Relaxed structures from a DFT study of one Al atom on free-standing monolayer 1H-MoS2 with two S vacancies, one in each face and as close as they can be

They can include metastable forms and reference structures, such as a clean host or a free molecule. Learned potentials proposed many of the starting structures, and made any amorphous part.

A slab (AlMo27S52, net moment 1 μB), relaxed in r2SCAN+rVV10:
80
Lattice="14.2758 8.2421 0 -14.2758 8.2421 0 0 0 17" pbc="T T F"
S -4.75 2.742 6.681
S -1.544 2.684 6.683
S 1.541 2.684 6.682
S 4.748 2.741 6.681
S -9.542 5.508 6.692
S -6.35 5.496 6.682
S -3.166 5.477 6.681
S -0.001 5.468 6.692
S 3.164 5.477 6.681
S 6.348 5.496 6.681
S 9.539 5.508 6.691
S -11.181 8.236 6.682
S -7.951 8.244 6.681
S -4.76 8.242 6.682
S -1.587 8.238 6.681
S 1.584 8.238 6.681
S 4.757 8.242 6.682
S 7.949 8.245 6.681
S 11.179 8.236 6.683
S -6.343 10.992 6.681
S -3.162 11.004 6.681
S -0.001 11.001 6.681
S 3.159 11.004 6.681
S 6.34 10.992 6.682
S -1.555 13.806 6.682
S 1.552 13.805 6.682
Mo -1.511 0.872 8.239
Mo 1.51 0.872 8.237
Mo -3.16 3.639 8.235
Mo 3.158 3.64 8.234
Mo -6.344 3.662 8.236
Mo 6.342 3.662 8.235
Mo -7.942 6.414 8.237
Mo -4.756 6.404 8.235
Mo -1.586 6.4 8.237
Mo 1.583 6.4 8.237
Mo 4.754 6.404 8.235
Mo 7.939 6.414 8.237
Mo -9.546 9.158 8.235
Mo -6.353 9.158 8.235
Mo -3.17 9.164 8.235
Mo -0.001 9.16 8.235
Mo 3.168 9.164 8.235
Mo 6.351 9.158 8.235
Mo 9.543 9.158 8.235
Mo -4.752 11.912 8.237
Mo -1.574 11.929 8.234
Mo 1.571 11.929 8.235
Mo 4.749 11.912 8.238
Mo -0.001 14.739 8.237
Mo -0.001 3.622 8.25
Mo -11.14 6.431 8.25
Mo 11.137 6.431 8.25
S -4.752 2.743 9.786
S -1.565 2.678 9.805
S 1.563 2.678 9.805
S 4.75 2.743 9.786
S -9.532 5.503 9.792
S -6.348 5.495 9.79
S -3.169 5.477 9.79
S -0.001 5.479 9.792
S 3.167 5.477 9.79
S 6.345 5.495 9.79
S 9.53 5.503 9.792
S -7.95 8.247 9.79
S -4.76 8.242 9.787
S -1.587 8.24 9.79
S 1.585 8.24 9.79
S 4.757 8.242 9.787
S 7.947 8.247 9.79
S -11.176 8.257 9.805
S 11.173 8.257 9.805
S -6.344 10.991 9.79
S -3.161 11.002 9.79
S -0.001 10.998 9.786
S 3.158 11.002 9.79
S 6.342 10.991 9.79
S -1.539 13.79 9.804
S 1.536 13.791 9.805
Al -14.274 8.24 10.319

A slab (AlMo27S52, net moment 1 μB), relaxed in r2SCAN+rVV10:
80
Lattice="14.2758 8.2421 0 -14.2758 8.2421 0 0 0 17" pbc="T T F"
S -1.543 2.697 6.319
S 1.53 2.678 6.327
S -4.74 2.755 6.327
S 4.733 2.752 6.33
S -9.549 5.518 6.326
S -6.357 5.51 6.326
S -3.173 5.491 6.327
S -0.001 5.495 6.33
S 3.167 5.482 6.33
S 6.354 5.507 6.328
S 9.551 5.521 6.327
S -1.592 8.249 6.325
S 1.59 8.247 6.325
S -11.253 8.26 6.331
S -7.981 8.261 6.328
S -4.773 8.258 6.327
S 4.771 8.251 6.327
S 7.978 8.261 6.327
S 11.246 8.266 6.332
S -6.349 11.005 6.326
S -3.161 11.016 6.321
S 0 11.001 6.319
S 3.162 11.01 6.321
S 6.347 11.002 6.325
S -1.523 13.812 6.32
S 1.532 13.802 6.314
Mo -1.384 0.917 7.867
Mo 1.369 0.883 7.875
Mo 3.152 3.646 7.886
Mo -6.341 3.674 7.88
Mo -3.16 3.656 7.883
Mo -0.005 3.653 7.89
Mo 6.337 3.672 7.882
Mo -7.958 6.426 7.878
Mo -4.764 6.42 7.88
Mo -1.59 6.414 7.882
Mo 1.586 6.412 7.883
Mo 4.761 6.415 7.881
Mo 7.957 6.426 7.879
Mo -9.586 9.173 7.88
Mo -6.37 9.171 7.879
Mo -3.176 9.178 7.878
Mo 0 9.167 7.877
Mo 3.175 9.173 7.878
Mo 6.367 9.169 7.879
Mo 9.581 9.177 7.879
Mo -4.748 11.927 7.878
Mo -1.565 11.936 7.873
Mo 1.569 11.931 7.873
Mo 4.747 11.923 7.877
Mo -3.113 14.682 7.878
Mo 3.116 14.676 7.878
Mo 0.022 14.781 7.859
S 4.743 2.749 9.435
S -4.748 2.753 9.433
S -9.55 5.517 9.429
S -6.359 5.511 9.432
S -3.176 5.496 9.435
S -0.002 5.501 9.441
S 3.17 5.489 9.436
S 6.357 5.51 9.433
S 9.553 5.521 9.429
S -11.254 8.262 9.422
S -7.98 8.26 9.43
S -4.772 8.26 9.43
S -1.592 8.254 9.433
S 1.59 8.252 9.433
S 4.771 8.255 9.431
S 7.978 8.261 9.429
S 11.252 8.272 9.417
S -6.345 11.005 9.432
S -3.157 11.018 9.431
S 0 11.004 9.428
S 3.159 11.013 9.431
S 6.344 11.003 9.431
S -1.508 13.815 9.418
S 1.52 13.806 9.426
S -1.542 2.689 9.454
S 1.528 2.673 9.452
Al -0.033 0.807 10.686

A slab (AlMo27S52, net moment 1 μB), relaxed in r2SCAN+rVV10:
80
Lattice="14.2758 8.2421 0 -14.2758 8.2421 0 0 0 17" pbc="T T F"
Al -0.001 -0.001 6.681
S -4.752 2.743 7.214
S -1.565 2.678 7.195
S 1.563 2.678 7.195
S 4.75 2.743 7.214
S -9.532 5.503 7.208
S -6.348 5.495 7.21
S -3.169 5.477 7.21
S -0.001 5.479 7.208
S 3.167 5.477 7.21
S 6.346 5.495 7.21
S 9.53 5.503 7.208
S -7.95 8.247 7.21
S -4.76 8.242 7.213
S -1.587 8.24 7.21
S 1.585 8.24 7.21
S 4.758 8.242 7.213
S 7.947 8.247 7.21
S -11.176 8.257 7.195
S 11.173 8.257 7.195
S -6.344 10.991 7.21
S -3.161 11.002 7.21
S -0.001 10.998 7.214
S 3.158 11.002 7.21
S 6.342 10.991 7.21
S -1.538 13.79 7.195
S 1.536 13.79 7.195
Mo -0.001 3.622 8.75
Mo -11.14 6.431 8.75
Mo 11.138 6.431 8.75
Mo -1.512 0.872 8.762
Mo 1.51 0.872 8.762
Mo -3.16 3.639 8.765
Mo 3.158 3.639 8.765
Mo -6.344 3.662 8.765
Mo 6.342 3.662 8.765
Mo -7.942 6.414 8.763
Mo -4.756 6.404 8.765
Mo -1.586 6.4 8.763
Mo 1.584 6.4 8.763
Mo 4.754 6.404 8.765
Mo 7.94 6.414 8.763
Mo -9.546 9.158 8.765
Mo -6.353 9.158 8.765
Mo -3.17 9.164 8.765
Mo -0.001 9.16 8.765
Mo 3.168 9.164 8.765
Mo 6.351 9.158 8.765
Mo 9.543 9.158 8.765
Mo -4.751 11.912 8.763
Mo -1.574 11.929 8.766
Mo 1.572 11.929 8.765
Mo 4.749 11.912 8.763
Mo -0.001 14.739 8.763
S -4.75 2.741 10.319
S -1.544 2.684 10.317
S 1.541 2.684 10.318
S 4.748 2.741 10.319
S -9.541 5.508 10.309
S -6.35 5.496 10.318
S -3.166 5.477 10.319
S -0.001 5.468 10.308
S 3.164 5.477 10.319
S 6.348 5.496 10.319
S 9.539 5.508 10.309
S -11.181 8.236 10.318
S -7.951 8.244 10.319
S -4.76 8.242 10.318
S -1.587 8.238 10.319
S 1.584 8.237 10.319
S 4.758 8.242 10.318
S 7.949 8.244 10.319
S 11.179 8.236 10.317
S -6.343 10.992 10.319
S -3.162 11.004 10.319
S -0.001 11.001 10.319
S 3.16 11.004 10.319
S 6.34 10.992 10.318
S -1.555 13.806 10.318
S 1.552 13.806 10.318
